Relaxed point defects in InGa2Se3 (P-31m)

Each is one defect in a periodic cell, named by the atoms that it adds and removes. Nearby atoms may have rearranged, and its site needn't be the most stable one. Unless it was free, the lattice is the bulk crystal's, which may come from another functional.

One interstitial Se atom (Ga16In8Se25, charge +1, atomic moments summing to 0.6 μB), relaxed in r2SCAN+rVV10:
49
Lattice="-6.6922 0 8.1703 -6.6922 0 -8.1703 0 -11.5913 0" pbc="T T T"
Ga -6.679 -7.731 -7.008
Ga -6.692 -3.833 -7.009
Se -7.616 -5.787 -5.8
Se -7.964 -9.374 -5.669
Se -7.956 -2.157 -5.69
In -6.622 -11.557 -5.411
Se -4.388 -11.204 -4.276
Se -8.694 -3.878 -2.672
Se -8.72 -7.741 -2.639
Se -8.975 -0.004 -2.571
Se -2.139 -3.72 -2.454
Se -2.136 -7.913 -2.437
Se -5.66 -5.821 -2.442
Se -5.451 -2.146 -2.336
Se -5.423 -9.563 -2.244
Se -2.127 -0.015 -2.041
Ga -9.894 -2.103 -1.559
Ga -9.898 -9.524 -1.504
In -10.003 -5.785 -1.415
In -3.288 -5.814 -1.334
In -6.673 -0.086 -1.267
Ga -6.71 -7.658 -1.205
Ga -6.685 -3.939 -1.205
Ga -3.241 -9.621 -1.065
Ga -3.297 -2.011 -1.126
Se -11.511 -0.034 0.78
Ga -10.047 -9.487 0.932
Ga -10.018 -2.149 0.876
Ga -6.795 -7.724 1.275
In -10.082 -5.779 1.314
Ga -6.802 -3.879 1.264
Ga -3.429 -1.933 1.304
Ga -3.423 -9.646 1.35
In -3.382 -5.799 1.378
In -6.757 -0.024 1.418
Se -8.057 -9.56 2.391
Se -11.242 -7.902 2.367
Se -11.259 -3.647 2.363
Se -8.091 -2.048 2.413
Se -4.644 -7.842 2.486
Se -7.743 -5.799 2.507
Se -4.632 -3.743 2.469
Se -4.361 -0.004 2.527
Se -5.432 -9.461 5.58
Se -5.438 -2.162 5.56
Se -5.728 -5.805 5.682
In -6.289 -0.022 6.739
Ga -6.658 -7.748 6.88
Ga -6.671 -3.868 6.878

One interstitial Se atom (Ga16In8Se25, charge +3, atomic moments summing to 0.7 μB), loosely relaxed in r2SCAN+rVV10:
49
Lattice="-6.6922 0 8.1703 -6.6922 0 -8.1703 0 -11.5913 0" pbc="T T T"
Ga -6.73 -7.73 -6.977
Ga -6.728 -3.922 -6.976
In -6.947 -0.041 -6.911
Se -7.864 -9.542 -5.685
Se -7.643 -5.825 -5.707
Se -7.917 -2.121 -5.735
Se -4.133 -10.844 -3.927
Se -8.835 -7.782 -2.628
Se -9.11 -0.015 -2.552
Se -5.761 -5.766 -2.468
Se -8.845 -3.772 -2.526
Se -2.227 -7.902 -2.413
Se -2.228 -3.73 -2.448
Se -5.568 -2.128 -2.404
Se -2.52 -0.03 -2.159
Se -5.568 -9.561 -2.079
Ga -10 -9.583 -1.461
In -10.131 -5.798 -1.441
Ga -10.04 -1.975 -1.381
In -3.401 -5.798 -1.319
In -6.835 -0.156 -1.258
Ga -6.83 -7.553 -1.234
Ga -6.763 -3.903 -1.191
Ga -3.501 -2.121 -1.114
Ga -3.339 -9.516 -0.973
Ga -9.976 -9.472 0.979
Ga -9.961 -2.174 1.093
Ga -6.726 -7.711 1.271
In -10.079 -5.834 1.289
Ga -6.736 -3.912 1.281
Ga -3.433 -2.013 1.348
In -3.354 -5.797 1.405
Ga -3.397 -9.653 1.465
In -6.766 -0.055 1.453
Se -10.993 -0.004 1.847
Se -7.956 -9.507 2.388
Se -11.27 -7.927 2.372
Se -11.273 -3.756 2.394
Se -4.611 -7.832 2.519
Se -7.733 -5.824 2.476
Se -4.611 -3.782 2.546
Se -7.972 -2.134 2.505
Se -4.365 -0.044 2.521
Se -5.522 -9.456 5.608
Se -5.836 -5.794 5.649
Se -5.54 -2.114 5.679
In -6.568 -11.552 6.667
Ga -6.742 -7.705 6.905
Ga -6.77 -3.892 6.915

One interstitial Se atom (Ga16In8Se25, charge -1, atomic moments summing to 0.6 μB), relaxed in r2SCAN+rVV10:
49
Lattice="-6.6922 0 8.1703 -6.6922 0 -8.1703 0 -11.5913 0" pbc="T T T"
Ga -6.704 -7.809 -6.929
Ga -6.689 -3.922 -6.891
In -6.749 -0.138 -6.816
Se -7.951 -9.613 -5.811
Se -7.619 -5.872 -5.7
Se -7.923 -2.172 -5.641
Se -5.474 -9.789 -2.765
Se -9.086 -8.005 -2.787
Se -5.701 -5.76 -2.592
Se -2.213 -7.924 -2.39
Se -8.874 -3.836 -2.392
Se -9.1 -0.085 -2.394
Se -2.503 -0.112 -2.364
Se -2.209 -3.776 -2.333
Se -5.558 -2.181 -2.291
Ga -6.766 -7.855 -2.034
Ga -3.491 -9.714 -1.254
In -9.989 -5.986 -1.346
In -3.413 -5.876 -1.261
Ga -10.074 -2.02 -1.205
In -6.716 -0.016 -1.233
Ga -10.006 -9.728 -1.138
Ga -6.755 -4.01 -1.127
Ga -3.414 -2.009 -1.098
Se -7.287 -8.417 0.162
Ga -3.492 -9.664 1.243
Ga -10.061 -2.031 1.245
Ga -3.395 -1.97 1.345
Ga -9.953 -9.792 1.391
In -9.929 -5.966 1.384
Ga -6.729 -3.985 1.366
In -6.789 -11.478 1.502
Ga -6.188 -6.853 1.457
In -3.362 -5.82 1.463
Se -11.218 -3.853 2.423
Se -7.92 -2.108 2.432
Se -11.265 -7.961 2.453
Se -11.091 -0.163 2.452
Se -4.336 -0.014 2.515
Se -4.569 -3.754 2.57
Se -4.41 -7.907 2.722
Se -8.101 -9.822 2.94
Se -7.788 -5.693 2.879
Se -5.535 -2.161 5.74
Se -5.537 -9.615 5.819
Se -5.755 -5.871 5.818
In -6.775 -0.104 6.825
Ga -6.74 -7.815 6.975
Ga -6.728 -3.925 6.994

One interstitial Se atom (Ga16In8Se25, charge -3, atomic moments summing to 0.6 μB), loosely relaxed in r2SCAN+rVV10:
49
Lattice="-6.6922 0 8.1703 -6.6922 0 -8.1703 0 -11.5913 0" pbc="T T T"
Ga -6.611 -7.641 -6.951
Ga -6.661 -3.782 -6.981
In -6.434 -11.482 -6.655
Se -7.856 -9.413 -5.788
Se -7.64 -5.729 -5.752
Se -7.858 -1.997 -5.759
Se -4.582 -3.815 -5.578
Se -4.428 -11.467 -4.963
Se -8.896 -11.395 -3.055
Se -8.691 -7.724 -2.721
Se -8.739 -3.736 -2.651
Se -5.414 -9.442 -2.368
Se -2.067 -7.852 -2.429
Se -5.682 -5.725 -2.371
Se -2.123 -3.729 -2.407
Se -5.425 -2.064 -2.383
Se -2.203 -11.565 -2.24
In -6.849 -11.566 -1.563
Ga -9.756 -9.678 -1.493
In -9.928 -5.803 -1.468
Ga -6.711 -7.672 -1.273
In -3.288 -5.793 -1.336
Ga -3.273 -9.624 -1.199
Ga -6.767 -3.788 -1.24
Ga -3.279 -1.923 -1.196
Ga -10.598 -3.014 -0.978
Se -9.856 -0.895 -0.083
Ga -10.252 -9.724 1.08
Ga -3.326 -9.625 1.23
Ga -6.79 -7.732 1.19
Ga -6.777 -3.782 1.246
Ga -3.321 -1.885 1.238
In -6.845 -0.007 1.174
In -10.045 -5.778 1.263
In -3.345 -5.79 1.367
Ga -10.092 -1.739 2.095
Se -4.371 -11.55 2.343
Se -7.99 -9.524 2.342
Se -4.598 -7.862 2.41
Se -7.662 -5.766 2.438
Se -4.557 -3.696 2.403
Se -11.245 -7.726 2.526
Se -7.735 -2.02 2.704
Se -5.58 -2.015 5.454
Se -5.419 -9.513 5.693
Se -5.689 -5.807 5.659
Ga -6.568 -7.736 6.926
Ga -6.504 -3.799 6.879
In -6.324 -0.045 6.961

In in place of one Ga atom (Ga15In9Se24, charge -2), loosely relaxed in r2SCAN+rVV10:
48
Lattice="-6.6922 0 8.1703 -6.6922 0 -8.1703 0 -11.5913 0" pbc="T T T"
In -6.737 -7.144 -7.257
In -6.77 -11.403 -6.831
Ga -6.924 -3.624 -6.746
Se -7.931 -9.287 -5.854
Se -7.953 -1.731 -5.454
Se -7.77 -5.504 -5.301
Se -5.49 -9.585 -2.474
Se -2.148 -7.957 -2.543
Se -8.825 -7.937 -2.484
Se -2.069 -3.861 -2.391
Se -8.779 -3.753 -2.382
Se -5.381 -2.147 -2.383
Se -9.064 -0.096 -2.448
Se -2.357 -0.109 -2.441
Se -5.632 -5.849 -2.345
In -10.119 -5.869 -1.477
In -6.665 -0.082 -1.376
Ga -10.096 -9.734 -1.324
Ga -3.305 -9.723 -1.28
Ga -6.685 -7.786 -1.258
In -3.181 -5.93 -1.223
Ga -6.631 -3.904 -1.189
Ga -3.198 -2.06 -1.159
Ga -10.031 -2.003 -1.171
Ga -3.363 -9.591 1.18
Ga -10.177 -9.539 1.152
Ga -6.748 -7.687 1.186
In -6.733 -11.557 1.334
In -10.163 -5.687 1.253
Ga -6.705 -3.79 1.258
Ga -10.079 -1.87 1.276
Ga -3.282 -1.851 1.305
In -3.284 -5.693 1.504
Se -7.978 -9.477 2.345
Se -11.036 -11.486 2.425
Se -4.345 -11.511 2.417
Se -11.231 -7.752 2.447
Se -4.609 -7.828 2.39
Se -7.73 -5.74 2.356
Se -11.277 -3.645 2.473
Se -4.575 -3.618 2.486
Se -7.915 -2.015 2.493
Se -5.654 -5.938 5.34
Se -5.404 -9.876 5.381
Se -5.513 -2.386 5.96
Ga -6.467 -7.972 6.581
In -6.62 -0.165 6.807
Ga -6.718 -4.433 7.202

In in place of one Ga atom (Ga15In9Se24, charge -1, atomic moments summing to 0.4 μB), relaxed in r2SCAN+rVV10:
48
Lattice="-6.6922 0 8.1703 -6.6922 0 -8.1703 0 -11.5913 0" pbc="T T T"
In -6.765 -7.54 -7.01
Ga -6.778 -3.811 -6.876
In -6.726 -11.498 -6.83
Se -7.957 -9.517 -5.651
Se -7.912 -1.953 -5.676
Se -7.754 -5.583 -5.453
Se -8.829 -7.904 -2.454
Se -2.149 -7.916 -2.525
Se -2.123 -3.781 -2.459
Se -5.453 -2.119 -2.452
Se -9.076 -0.058 -2.472
Se -2.373 -0.043 -2.459
Se -5.477 -9.56 -2.434
Se -5.68 -5.832 -2.408
Se -8.824 -3.752 -2.437
In -10.069 -5.839 -1.391
In -6.685 -0.058 -1.371
Ga -10.055 -9.711 -1.27
In -3.257 -5.861 -1.305
Ga -3.301 -9.689 -1.237
Ga -6.68 -7.76 -1.237
Ga -6.671 -3.891 -1.229
Ga -10.022 -1.971 -1.211
Ga -3.297 -1.988 -1.227
Ga -10.09 -9.595 1.209
Ga -3.357 -9.632 1.238
Ga -6.703 -7.696 1.216
Ga -6.707 -3.814 1.229
Ga -10.08 -1.893 1.242
Ga -3.343 -1.881 1.237
In -6.717 -11.578 1.336
In -10.095 -5.768 1.329
In -3.329 -5.721 1.411
Se -4.339 -11.561 2.447
Se -11.017 -11.536 2.445
Se -7.91 -9.495 2.398
Se -4.562 -7.827 2.435
Se -7.676 -5.757 2.405
Se -11.264 -3.692 2.449
Se -11.176 -7.827 2.532
Se -4.573 -3.652 2.457
Se -7.927 -2.043 2.456
Se -5.423 -9.675 5.519
Se -5.705 -5.834 5.555
Se -5.493 -2.174 5.789
Ga -6.598 -7.84 6.722
In -6.654 -0.036 6.797
Ga -6.693 -4.019 6.983

In in place of one Se atom (Ga16In9Se23, charge +1), relaxed in r2SCAN+rVV10:
48
Lattice="-6.6922 0 8.1703 -6.6922 0 -8.1703 0 -11.5913 0" pbc="T T T"
Ga -6.698 -7.817 -6.96
Ga -6.751 -3.981 -6.981
In -6.211 -0.362 -6.729
Se -7.673 -9.754 -5.797
Se -7.908 -2.168 -5.769
Se -7.678 -5.898 -5.739
Se -8.82 -7.905 -2.486
Se -5.768 -5.754 -2.486
Se -8.88 -3.741 -2.543
Se -2.19 -3.745 -2.492
Se -5.506 -2.057 -2.498
Se -9.111 -0.047 -2.486
Se -5.464 -9.549 -2.414
Se -2.171 -7.888 -2.424
Se -2.397 -0.002 -2.315
In -10.073 -5.813 -1.452
In -3.382 -5.79 -1.353
In -6.733 -0.03 -1.355
Ga -10.057 -9.706 -1.346
Ga -6.687 -7.668 -1.271
Ga -6.775 -3.825 -1.282
Ga -10.14 -1.997 -1.315
Ga -3.391 -2.016 -1.223
Ga -3.334 -9.617 -1.122
Ga -9.909 -9.392 1.125
Ga -10.445 -1.892 1.148
Ga -6.56 -7.643 1.195
Ga -6.82 -3.758 1.202
Ga -3.358 -1.944 1.228
Ga -3.244 -9.727 1.326
In -10.002 -5.732 1.26
In -6.694 -11.581 1.355
In -3.39 -5.768 1.367
Se -7.807 -9.416 2.404
Se -11.206 -7.791 2.412
Se -7.631 -5.752 2.404
Se -11.309 -3.807 2.427
Se -4.648 -3.671 2.411
Se -8.186 -1.92 2.356
Se -4.464 -7.893 2.486
Se -4.306 -0.037 2.476
In -10.496 -10.959 3.483
Se -5.57 -2.124 5.605
Se -5.514 -9.557 5.686
Se -5.781 -5.845 5.661
Ga -6.685 -7.762 6.923
Ga -6.72 -3.898 6.884
In -6.604 -0.061 6.898

In in place of one Se atom (Ga16In9Se23, charge +3), loosely relaxed in r2SCAN+rVV10:
48
Lattice="-6.6922 0 8.1703 -6.6922 0 -8.1703 0 -11.5913 0" pbc="T T T"
Ga -6.709 -7.716 -6.94
Ga -6.716 -3.876 -6.935
In -6.827 -0.009 -6.837
Se -7.875 -9.519 -5.691
Se -7.623 -5.797 -5.681
Se -7.86 -2.079 -5.654
In -4.24 -0.405 -4.508
Se -9.059 -11.578 -2.569
Se -5.465 -9.545 -2.478
Se -8.824 -7.816 -2.522
Se -5.715 -5.79 -2.477
Se -8.819 -3.756 -2.5
Se -2.171 -7.867 -2.443
Se -2.171 -3.71 -2.424
Se -5.456 -2.033 -2.361
Se -2.379 -0.012 -2.272
Ga -10.04 -9.643 -1.452
In -10.092 -5.79 -1.397
Ga -10.038 -1.916 -1.446
In -6.731 -11.543 -1.327
Ga -6.693 -7.706 -1.278
In -3.347 -5.796 -1.312
Ga -3.363 -9.585 -1.164
Ga -6.716 -3.926 -1.233
Ga -3.315 -2.005 -1.096
Ga -9.875 -9.314 0.991
Ga -9.893 -2.239 0.998
Ga -6.648 -7.74 1.213
Ga -3.385 -9.659 1.296
In -10.002 -5.816 1.338
Ga -6.654 -3.894 1.257
Ga -3.378 -1.944 1.35
In -6.69 -11.586 1.372
In -3.343 -5.805 1.409
Se -7.956 -9.529 2.447
Se -11.229 -7.927 2.432
Se -7.628 -5.816 2.444
Se -11.217 -3.688 2.421
Se -4.558 -7.882 2.508
Se -4.557 -3.731 2.535
Se -7.955 -2.056 2.45
Se -4.331 0.001 2.514
Se -5.534 -9.468 5.663
Se -5.782 -5.787 5.695
Se -5.523 -2.106 5.658
In -6.526 -11.586 6.755
Ga -6.733 -7.695 6.945
Ga -6.718 -3.882 6.944

In in place of one Se atom (Ga16In9Se23, charge -1), relaxed in r2SCAN+rVV10:
48
Lattice="-6.6922 0 8.1703 -6.6922 0 -8.1703 0 -11.5913 0" pbc="T T T"
Ga -6.678 -7.683 -6.996
Ga -6.649 -3.75 -6.983
In -6.391 -11.265 -6.524
Se -7.534 -5.715 -5.756
Se -7.825 -1.965 -5.798
Se -8.011 -9.328 -5.736
In -4.363 -0.489 -4.639
Se -9.029 -0.01 -2.637
Se -5.517 -9.531 -2.466
Se -2.175 -7.881 -2.496
Se -8.877 -7.833 -2.48
Se -2.159 -3.71 -2.457
Se -5.732 -5.834 -2.432
Se -8.835 -3.755 -2.419
Se -2.398 -0.026 -2.387
Se -5.53 -2.146 -2.321
In -6.758 -11.585 -1.348
Ga -10.043 -9.713 -1.326
Ga -3.369 -9.645 -1.251
In -10.097 -5.798 -1.33
In -3.324 -5.809 -1.345
Ga -6.759 -7.748 -1.247
Ga -6.734 -3.973 -1.161
Ga -3.347 -1.976 -1.17
Ga -9.956 -1.864 -1.235
Ga -10.233 -10.214 1.099
Ga -3.378 -9.64 1.196
Ga -6.826 -7.81 1.219
Ga -9.823 -1.505 1.233
Ga -6.642 -3.956 1.283
Ga -3.301 -1.939 1.276
In -10.113 -5.827 1.386
In -3.275 -5.828 1.379
In -6.639 -0.015 1.367
Se -11.219 -8.054 2.277
Se -11.148 -3.527 2.272
Se -4.261 -11.58 2.443
Se -8.033 -9.642 2.377
Se -4.639 -7.879 2.381
Se -7.703 -5.864 2.46
Se -4.481 -3.778 2.485
Se -7.731 -2.123 2.457
Se -5.541 -9.532 5.664
Se -5.767 -5.767 5.672
Se -5.475 -1.981 5.806
Ga -6.697 -7.731 6.88
Ga -6.675 -3.826 6.915
In -6.67 -11.518 7.055

In in place of one Se atom (Ga16In9Se23, charge -3), loosely relaxed in r2SCAN+rVV10:
48
Lattice="-6.6922 0 8.1703 -6.6922 0 -8.1703 0 -11.5913 0" pbc="T T T"
Ga -6.676 -7.763 -6.956
Ga -6.676 -3.864 -6.966
In -6.296 -0.01 -6.518
Se -7.957 -9.49 -5.797
Se -7.605 -5.812 -5.756
Se -7.952 -2.128 -5.816
In -4.221 -0.025 -4.7
Se -8.823 -7.851 -2.496
Se -2.136 -7.877 -2.475
Se -5.707 -5.791 -2.483
Se -8.827 -3.751 -2.502
Se -2.137 -3.712 -2.485
Se -5.523 -2.096 -2.459
Se -9.097 -0.004 -2.514
Se -2.363 0 -2.455
Se -5.525 -9.492 -2.444
In -10.01 -5.799 -1.366
In -3.32 -5.79 -1.377
In -6.757 -0.001 -1.387
Ga -3.354 -9.661 -1.269
Ga -3.356 -1.934 -1.27
Ga -6.722 -7.684 -1.245
Ga -6.723 -3.9 -1.246
Ga -9.998 -9.663 -1.126
Ga -9.991 -1.939 -1.129
Ga -3.341 -9.66 1.179
Ga -6.724 -7.718 1.214
Ga -6.729 -3.894 1.212
Ga -3.35 -1.959 1.18
In -10.111 -5.823 1.344
In -3.297 -5.804 1.345
In -6.703 -0.016 1.334
Ga -10.201 -10.063 1.359
Ga -10.195 -1.566 1.359
Se -7.849 -9.517 2.386
Se -11.231 -7.903 2.383
Se -4.557 -7.852 2.386
Se -7.691 -5.81 2.444
Se -4.564 -3.763 2.397
Se -11.233 -3.733 2.365
Se -7.841 -2.101 2.395
Se -4.284 -0.013 2.378
Se -5.738 -5.798 5.708
Se -5.473 -9.562 5.774
Se -5.474 -2.027 5.789
Ga -6.652 -7.765 6.923
Ga -6.657 -3.835 6.919
In -6.712 -11.58 7.107

In in place of one Se atom (Ga16In9Se23, charge +2, atomic moments summing to 0.6 μB), relaxed in r2SCAN+rVV10:
48
Lattice="-6.6922 0 8.1703 -6.6922 0 -8.1703 0 -11.5913 0" pbc="T T T"
Ga -6.734 -7.786 -6.964
Ga -6.75 -3.929 -6.966
In -6.304 -0.193 -6.737
Se -7.757 -9.675 -5.769
Se -7.646 -5.861 -5.713
Se -7.859 -2.103 -5.736
In -4.036 -10.961 -4.578
Se -8.818 -7.829 -2.589
Se -9.074 -0.028 -2.59
Se -5.746 -5.776 -2.462
Se -8.85 -3.747 -2.5
Se -2.19 -3.74 -2.461
Se -5.485 -2.074 -2.459
Se -5.477 -9.54 -2.368
Se -2.182 -7.885 -2.425
Se -2.372 -0.004 -2.272
Ga -10.05 -9.656 -1.54
In -10.084 -5.812 -1.43
Ga -10.103 -1.936 -1.424
In -6.737 -0.045 -1.358
Ga -6.74 -7.665 -1.264
In -3.367 -5.797 -1.317
Ga -6.727 -3.856 -1.243
Ga -3.37 -2.013 -1.175
Ga -3.323 -9.613 -1.107
Ga -9.879 -9.31 0.891
Ga -10.154 -2.042 1.05
Ga -6.652 -7.696 1.223
Ga -6.726 -3.835 1.239
Ga -3.311 -9.717 1.33
In -9.992 -5.771 1.298
Ga -3.346 -1.948 1.275
In -6.692 -0.043 1.346
In -3.375 -5.807 1.402
Se -7.968 -9.55 2.389
Se -11.215 -7.923 2.367
Se -11.272 -3.741 2.392
Se -8.074 -2.017 2.403
Se -4.546 -7.914 2.494
Se -7.639 -5.79 2.456
Se -4.583 -3.711 2.481
Se -4.329 -0.038 2.493
Se -5.564 -9.522 5.636
Se -5.568 -2.11 5.63
Se -5.78 -5.813 5.676
Ga -6.71 -7.726 6.921
Ga -6.736 -3.895 6.913
In -6.565 -0.024 6.855

In in place of one Se atom (Ga16In9Se23, charge -2, atomic moments summing to 0.6 μB), loosely relaxed in r2SCAN+rVV10:
48
Lattice="-6.6922 0 8.1703 -6.6922 0 -8.1703 0 -11.5913 0" pbc="T T T"
Ga -6.671 -7.728 -6.973
Ga -6.663 -3.793 -6.976
In -6.389 -11.418 -6.507
Se -7.999 -9.396 -5.757
Se -7.906 -2.052 -5.801
Se -7.547 -5.76 -5.749
In -4.282 -0.239 -4.696
Se -9.059 -0.003 -2.607
Se -5.521 -9.515 -2.454
Se -2.15 -7.88 -2.48
Se -8.852 -7.829 -2.483
Se -5.715 -5.812 -2.453
Se -2.148 -3.712 -2.471
Se -8.837 -3.76 -2.437
Se -5.53 -2.126 -2.409
Se -2.37 -0.012 -2.403
In -3.317 -5.801 -1.354
In -6.76 -0.006 -1.381
Ga -3.363 -9.651 -1.256
In -10.061 -5.804 -1.307
Ga -10.008 -9.689 -1.234
Ga -6.742 -7.716 -1.244
Ga -6.719 -3.932 -1.2
Ga -3.364 -1.958 -1.227
Ga -9.97 -1.88 -1.213
Ga -10.215 -10.18 1.214
Ga -3.373 -9.644 1.191
Ga -6.782 -7.764 1.221
Ga -6.684 -3.943 1.249
Ga -3.335 -1.959 1.223
Ga -9.966 -1.535 1.268
In -6.673 -0.012 1.338
In -10.147 -5.826 1.41
In -3.269 -5.816 1.371
Se -11.218 -8.029 2.322
Se -11.186 -3.583 2.303
Se -7.941 -9.581 2.381
Se -4.601 -7.855 2.386
Se -4.523 -3.776 2.444
Se -7.777 -2.115 2.418
Se -4.282 -0.006 2.402
Se -7.707 -5.841 2.457
Se -5.502 -9.55 5.719
Se -5.75 -5.779 5.696
Se -5.474 -1.997 5.792
Ga -6.667 -7.749 6.904
Ga -6.666 -3.827 6.915
In -6.677 -11.547 7.087

Ga in place of one In atom (Ga17In7Se24, charge -2), relaxed in r2SCAN+rVV10:
48
Lattice="-6.6922 0 8.1703 -6.6922 0 -8.1703 0 -11.5913 0" pbc="T T T"
Ga -6.712 -3.605 -7.063
Ga -6.932 -11.195 -6.814
Ga -6.787 -7.7 -6.84
Se -7.666 -5.61 -5.811
Se -7.881 -1.867 -5.772
Se -7.991 -9.295 -5.381
Se -8.8 -3.809 -2.567
Se -5.713 -5.864 -2.476
Se -2.157 -3.765 -2.463
Se -9.077 -0.015 -2.471
Se -2.106 -7.97 -2.416
Se -5.473 -2.092 -2.442
Se -5.402 -9.563 -2.34
Se -8.83 -7.897 -2.337
Se -2.245 -0.05 -2.345
In -3.304 -5.878 -1.388
Ga -10.117 -2.026 -1.394
In -6.698 -0.034 -1.352
In -10.039 -5.79 -1.346
Ga -6.698 -3.914 -1.296
Ga -10.075 -9.722 -1.192
Ga -6.649 -7.763 -1.181
Ga -3.3 -1.934 -1.231
Ga -3.203 -9.763 -1.106
Ga -10.297 -1.796 1.073
Ga -6.767 -3.814 1.161
Ga -3.331 -1.874 1.218
Ga -10.11 -9.657 1.258
Ga -6.719 -7.687 1.274
In -3.366 -5.806 1.307
In -6.718 -11.56 1.354
Ga -3.293 -9.599 1.367
In -10.11 -5.688 1.354
Se -4.576 -3.716 2.323
Se -8.038 -2.019 2.306
Se -11.188 -11.521 2.42
Se -11.248 -7.801 2.45
Se -7.697 -5.729 2.447
Se -11.306 -3.613 2.422
Se -4.339 -11.574 2.478
Se -7.93 -9.499 2.454
Se -4.593 -7.806 2.519
Se -5.386 -2.365 5.325
Se -5.514 -9.685 5.809
Se -5.745 -5.979 5.771
Ga -6.609 -3.884 6.819
Ga -6.677 -7.926 7.041
In -6.402 -0.449 7.083

Ga in place of one Se atom (Ga17In8Se23, charge +1), relaxed in r2SCAN+rVV10:
48
Lattice="-6.6922 0 8.1703 -6.6922 0 -8.1703 0 -11.5913 0" pbc="T T T"
Ga -6.753 -7.611 -6.967
Ga -6.659 -3.794 -6.91
In -6.218 -11.259 -6.723
Se -7.915 -9.44 -5.781
Se -7.668 -1.844 -5.792
Se -7.673 -5.713 -5.704
Se -5.546 -9.565 -2.515
Se -2.195 -7.855 -2.51
Se -8.923 -7.843 -2.539
Se -5.798 -5.845 -2.465
Se -2.452 -0.02 -2.499
Se -9.146 -11.563 -2.401
Se -2.158 -3.741 -2.426
Se -5.5 -2.105 -2.436
Se -8.855 -3.65 -2.321
In -10.08 -5.784 -1.366
In -3.397 -5.82 -1.365
In -6.728 -0.025 -1.362
Ga -10.182 -9.587 -1.325
Ga -3.396 -9.625 -1.298
Ga -6.802 -7.795 -1.325
Ga -6.673 -3.912 -1.215
Ga -3.361 -1.977 -1.217
Ga -10.071 -1.847 -1.126
Ga -10.52 -9.66 1.123
Ga -3.336 -9.71 1.165
Ga -6.767 -7.812 1.166
Ga -6.499 -3.985 1.231
In -9.991 -5.829 1.346
Ga -3.203 -1.869 1.253
In -6.664 -0.118 1.349
In -3.355 -5.85 1.355
Ga -9.89 -2.081 1.38
Se -8.266 -9.811 2.354
Se -4.624 -7.98 2.371
Se -7.588 -5.891 2.443
Se -4.27 -11.589 2.453
Se -11.323 -7.777 2.466
Se -11.195 -3.784 2.509
Se -4.382 -3.717 2.476
Se -7.699 -2.261 2.494
Ga -10.066 -0.14 3.112
Se -5.605 -9.469 5.593
Se -5.763 -5.748 5.693
Se -5.489 -2.039 5.809
In -6.682 -11.517 6.883
Ga -6.732 -7.692 6.889
Ga -6.696 -3.857 6.973

Ga in place of one Se atom (Ga17In8Se23, charge +3), relaxed in r2SCAN+rVV10:
48
Lattice="-6.6922 0 8.1703 -6.6922 0 -8.1703 0 -11.5913 0" pbc="T T T"
Ga -6.716 -7.723 -6.936
Ga -6.716 -3.878 -6.934
In -6.961 -0.013 -6.911
Se -7.901 -9.525 -5.701
Se -7.618 -5.803 -5.672
Se -7.889 -2.082 -5.676
Se -9.078 -11.585 -2.564
Se -5.498 -9.517 -2.48
Se -8.838 -7.817 -2.503
Se -8.837 -3.755 -2.453
Se -2.176 -7.865 -2.445
Se -5.741 -5.79 -2.422
Se -2.174 -3.728 -2.438
Se -5.495 -2.086 -2.449
Se -2.399 -0.004 -2.3
In -6.702 -11.589 -1.409
Ga -10.043 -9.651 -1.445
In -10.093 -5.798 -1.355
Ga -10.05 -1.908 -1.418
Ga -6.71 -7.727 -1.258
In -3.356 -5.798 -1.311
Ga -3.407 -9.563 -1.185
Ga -6.705 -3.867 -1.222
Ga -3.396 -2.035 -1.167
Ga -9.908 -9.333 1
Ga -9.927 -2.221 1.029
Ga -6.655 -7.695 1.227
Ga -3.406 -9.66 1.276
Ga -6.642 -3.927 1.254
Ga -3.391 -1.957 1.294
In -6.669 -0.015 1.287
In -10.012 -5.812 1.367
In -3.329 -5.815 1.405
Se -11.24 -7.938 2.448
Se -11.23 -3.68 2.439
Se -7.962 -9.587 2.452
Se -4.568 -7.885 2.508
Se -7.641 -5.809 2.493
Se -4.549 -3.74 2.522
Se -7.956 -2.032 2.458
Se -4.337 -0.013 2.481
Ga -9.999 -0.04 3.354
Se -5.533 -9.465 5.66
Se -5.775 -5.792 5.716
Se -5.525 -2.117 5.662
In -6.531 -11.588 6.719
Ga -6.738 -7.699 6.949
Ga -6.732 -3.886 6.952

Ga in place of one Se atom (Ga17In8Se23, charge -1), relaxed in r2SCAN+rVV10:
48
Lattice="-6.6922 0 8.1703 -6.6922 0 -8.1703 0 -11.5913 0" pbc="T T T"
Ga -6.671 -7.751 -6.912
Ga -6.672 -3.862 -6.915
In -6.714 -0.008 -6.484
Se -8 -9.45 -5.704
Se -7.624 -5.806 -5.718
Se -7.995 -2.163 -5.709
Se -5.5 -9.539 -2.478
Se -2.124 -7.886 -2.454
Se -8.838 -7.837 -2.515
Se -5.714 -5.793 -2.492
Se -8.837 -3.748 -2.513
Se -2.124 -3.706 -2.45
Se -5.5 -2.057 -2.476
Se -2.37 0 -2.468
Se -9.106 0 -2.389
In -10.03 -5.792 -1.377
In -3.321 -5.795 -1.394
Ga -3.349 -9.673 -1.264
Ga -6.704 -7.718 -1.292
Ga -6.705 -3.874 -1.287
Ga -3.35 -1.919 -1.262
In -6.714 -0.001 -1.339
Ga -9.985 -9.593 -1.155
Ga -9.978 -1.995 -1.14
Ga -3.379 -9.654 1.198
Ga -6.675 -7.713 1.174
Ga -6.673 -3.891 1.179
Ga -3.376 -1.952 1.198
Ga -9.978 -9.603 1.327
In -10.058 -5.807 1.334
In -3.29 -5.803 1.317
Ga -9.965 -2 1.351
In -6.716 -0.011 1.381
Ga -10.94 -0.004 2.152
Se -4.549 -7.834 2.391
Se -7.642 -5.804 2.396
Se -4.546 -3.77 2.396
Se -4.292 -0.01 2.423
Se -7.786 -9.459 2.465
Se -11.226 -7.815 2.49
Se -11.228 -3.796 2.486
Se -7.771 -2.151 2.482
Se -5.757 -5.8 5.736
Se -5.475 -9.558 5.808
Se -5.469 -2.039 5.824
Ga -6.668 -7.755 6.961
Ga -6.667 -3.849 6.963
In -6.701 0.001 7.056
